Relaxed structures: Sr2Ni4Ga3Sn

In Sr2Ni4Ga3Sn, one Ga atom in 9 (4-fold site) was replaced by Al or Tl. All runs used one cell of 30 atoms, in which the atoms and the lattice relaxed.

Sr2Ni4Ga3Sn (C222), relaxed in PBEsol:
{"group": "C222", "cell": {"a": 6.039, "b": 6.077, "c": 9.776}, "sites": [["Ga", "2c", 0, 0.5, 0.5], ["Ga", "4k", 0.25, 0.25, 0.1125], ["Ni", "2a", 0, 0, 0], ["Ni", "2b", 0, 0.5, 0], ["Ni", "4k", 0.25, 0.25, 0.3624], ["Sn", "2d", 0, 0, 0.5], ["Sr", "4k", 0.25, 0.25, 0.764]]}

Sr2Ni4Ga3Sn (C222), relaxed in HISS:
{"group": "C222", "cell": {"a": 6.088, "b": 6.188, "c": 9.69}, "sites": [["Ga", "2c", 0, 0.5, 0.5], ["Ga", "4k", 0.25, 0.25, 0.1089], ["Ni", "2a", 0, 0, 0], ["Ni", "2b", 0, 0.5, 0], ["Ni", "4k", 0.25, 0.25, 0.366], ["Sn", "2d", 0, 0, 0.5], ["Sr", "4k", 0.25, 0.25, 0.764]]}

Al substituting for Ga (4-fold site) in Sr2Ni4Ga3Sn (C222), 1 in 9, relaxed in PBEsol:
{"group": "C222", "cell": {"a": 6.033, "b": 18.206, "c": 9.806}, "sites": [["Al", "2d", 0, 0, 0.5], ["Ga", "4h", 0, 0.3332, 0.5], ["Ga", "4k", 0.25, 0.25, 0.1137], ["Ga", "8l", 0.2494, 0.0835, 0.8879], ["Ni", "2a", 0, 0, 0], ["Ni", "2b", 0, 0.5, 0], ["Ni", "4g", 0, 0.1673, 0], ["Ni", "4g", 0, 0.3329, 0], ["Ni", "4k", 0.25, 0.25, 0.3634], ["Ni", "8l", 0.2499, 0.0829, 0.6387], ["Sn", "2c", 0, 0.5, 0.5], ["Sn", "4h", 0, 0.1655, 0.5], ["Sr", "4k", 0.25, 0.25, 0.7633], ["Sr", "8l", 0.2487, 0.4164, 0.2348]]}

Al substituting for Ga (4-fold site) in Sr2Ni4Ga3Sn (C222), 1 in 9, relaxed in r2SCAN:
{"group": "C222", "cell": {"a": 6.073, "b": 18.309, "c": 9.9}, "sites": [["Al", "2d", 0, 0, 0.5], ["Ga", "4h", 0, 0.3333, 0.5], ["Ga", "4k", 0.25, 0.25, 0.1126], ["Ga", "8l", 0.2494, 0.0835, 0.889], ["Ni", "2a", 0, 0, 0], ["Ni", "2b", 0, 0.5, 0], ["Ni", "4g", 0, 0.1674, 0], ["Ni", "4g", 0, 0.3328, 0], ["Ni", "4k", 0.25, 0.25, 0.3641], ["Ni", "8l", 0.2496, 0.0828, 0.6383], ["Sn", "2c", 0, 0.5, 0.5], ["Sn", "4h", 0, 0.1653, 0.5], ["Sr", "4k", 0.25, 0.25, 0.7626], ["Sr", "8l", 0.2487, 0.4164, 0.2354]]}

Al substituting for Ga (4-fold site) in Sr2Ni4Ga3Sn (C222), 1 in 9, relaxed in HSE06:
{"group": "C222", "cell": {"a": 6.108, "b": 18.558, "c": 9.782}, "sites": [["Al", "2d", 0, 0, 0.5], ["Ga", "4h", 0, 0.3333, 0.5], ["Ga", "4k", 0.25, 0.25, 0.1107], ["Ga", "8l", 0.2491, 0.0834, 0.8904], ["Ni", "2a", 0, 0, 0], ["Ni", "2b", 0, 0.5, 0], ["Ni", "4g", 0, 0.1673, 0], ["Ni", "4g", 0, 0.3332, 0], ["Ni", "4k", 0.25, 0.25, 0.3665], ["Ni", "8l", 0.2486, 0.0825, 0.6355], ["Sn", "2c", 0, 0.5, 0.5], ["Sn", "4h", 0, 0.1655, 0.5], ["Sr", "4k", 0.25, 0.25, 0.7634], ["Sr", "8l", 0.2485, 0.4164, 0.2351]]}

Al substituting for Ga (4-fold site) in Sr2Ni4Ga3Sn (C222), 1 in 9, relaxed in HISS:
{"group": "C222", "cell": {"a": 6.082, "b": 18.542, "c": 9.716}, "sites": [["Al", "2c", 0, 0.5, 0.5], ["Ga", "4h", 0, 0.1668, 0.5], ["Ga", "4k", 0.25, 0.25, 0.8906], ["Ga", "8l", 0.2489, 0.4166, 0.1086], ["Ni", "2a", 0, 0, 0], ["Ni", "2b", 0, 0.5, 0], ["Ni", "4g", 0, 0.1667, 0], ["Ni", "4g", 0, 0.3327, 0], ["Ni", "4k", 0.25, 0.25, 0.6329], ["Ni", "8l", 0.2487, 0.4174, 0.365], ["Sn", "2d", 0, 0, 0.5], ["Sn", "4h", 0, 0.3345, 0.5], ["Sr", "4k", 0.25, 0.25, 0.2365], ["Sr", "8l", 0.2483, 0.0836, 0.765]]}

Tl substituting for Ga (4-fold site) in Sr2Ni4Ga3Sn (C222), 1 in 9, relaxed in PBEsol:
{"group": "C222", "cell": {"a": 6.086, "b": 18.388, "c": 9.778}, "sites": [["Ga", "4h", 0, 0.3307, 0.5], ["Ga", "4k", 0.25, 0.25, 0.1095], ["Ga", "8l", 0.2495, 0.417, 0.8882], ["Ni", "2a", 0, 0, 0], ["Ni", "2b", 0, 0.5, 0], ["Ni", "4g", 0, 0.1659, 0], ["Ni", "4g", 0, 0.3338, 0], ["Ni", "4k", 0.25, 0.25, 0.359], ["Ni", "8l", 0.2346, 0.4106, 0.64], ["Sn", "2c", 0, 0.5, 0.5], ["Sn", "4h", 0, 0.1694, 0.5], ["Sr", "4k", 0.25, 0.25, 0.7668], ["Sr", "8l", 0.2491, 0.4153, 0.2338], ["Tl", "2d", 0, 0, 0.5]]}

Tl substituting for Ga (4-fold site) in Sr2Ni4Ga3Sn (C222), 1 in 9, relaxed in r2SCAN:
{"group": "C222", "cell": {"a": 6.127, "b": 18.508, "c": 9.867}, "sites": [["Ga", "4h", 0, 0.3307, 0.5], ["Ga", "4k", 0.25, 0.25, 0.1088], ["Ga", "8l", 0.2494, 0.4169, 0.889], ["Ni", "2a", 0, 0, 0], ["Ni", "2b", 0, 0.5, 0], ["Ni", "4g", 0, 0.1659, 0], ["Ni", "4g", 0, 0.3337, 0], ["Ni", "4k", 0.25, 0.25, 0.3594], ["Ni", "8l", 0.2348, 0.4106, 0.6395], ["Sn", "2c", 0, 0.5, 0.5], ["Sn", "4h", 0, 0.1697, 0.5], ["Sr", "4k", 0.25, 0.25, 0.7663], ["Sr", "8l", 0.2491, 0.4153, 0.2343], ["Tl", "2d", 0, 0, 0.5]]}

Tl substituting for Ga (4-fold site) in Sr2Ni4Ga3Sn (C222), 1 in 9, relaxed in HSE06:
{"group": "C222", "cell": {"a": 6.157, "b": 18.738, "c": 9.769}, "sites": [["Ga", "4h", 0, 0.1696, 0.5], ["Ga", "4k", 0.25, 0.25, 0.8927], ["Ga", "8l", 0.2492, 0.0831, 0.1095], ["Ni", "2a", 0, 0, 0], ["Ni", "2b", 0, 0.5, 0], ["Ni", "4g", 0, 0.1665, 0], ["Ni", "4g", 0, 0.3341, 0], ["Ni", "4k", 0.25, 0.25, 0.6385], ["Ni", "8l", 0.2348, 0.0893, 0.3633], ["Sn", "2d", 0, 0, 0.5], ["Sn", "4h", 0, 0.3305, 0.5], ["Sr", "4k", 0.25, 0.25, 0.2335], ["Sr", "8l", 0.2488, 0.085, 0.766], ["Tl", "2c", 0, 0.5, 0.5]]}

Tl substituting for Ga (4-fold site) in Sr2Ni4Ga3Sn (C222), 1 in 9, relaxed in HISS:
{"group": "C222", "cell": {"a": 6.132, "b": 18.709, "c": 9.705}, "sites": [["Ga", "4h", 0, 0.3301, 0.5], ["Ga", "4k", 0.25, 0.25, 0.1063], ["Ga", "8l", 0.2492, 0.4169, 0.8915], ["Ni", "2a", 0, 0, 0], ["Ni", "2b", 0, 0.5, 0], ["Ni", "4g", 0, 0.1659, 0], ["Ni", "4g", 0, 0.3335, 0], ["Ni", "4k", 0.25, 0.25, 0.3618], ["Ni", "8l", 0.2345, 0.4106, 0.6358], ["Sn", "2c", 0, 0.5, 0.5], ["Sn", "4h", 0, 0.1697, 0.5], ["Sr", "4k", 0.25, 0.25, 0.7666], ["Sr", "8l", 0.2489, 0.4149, 0.2341], ["Tl", "2d", 0, 0, 0.5]]}
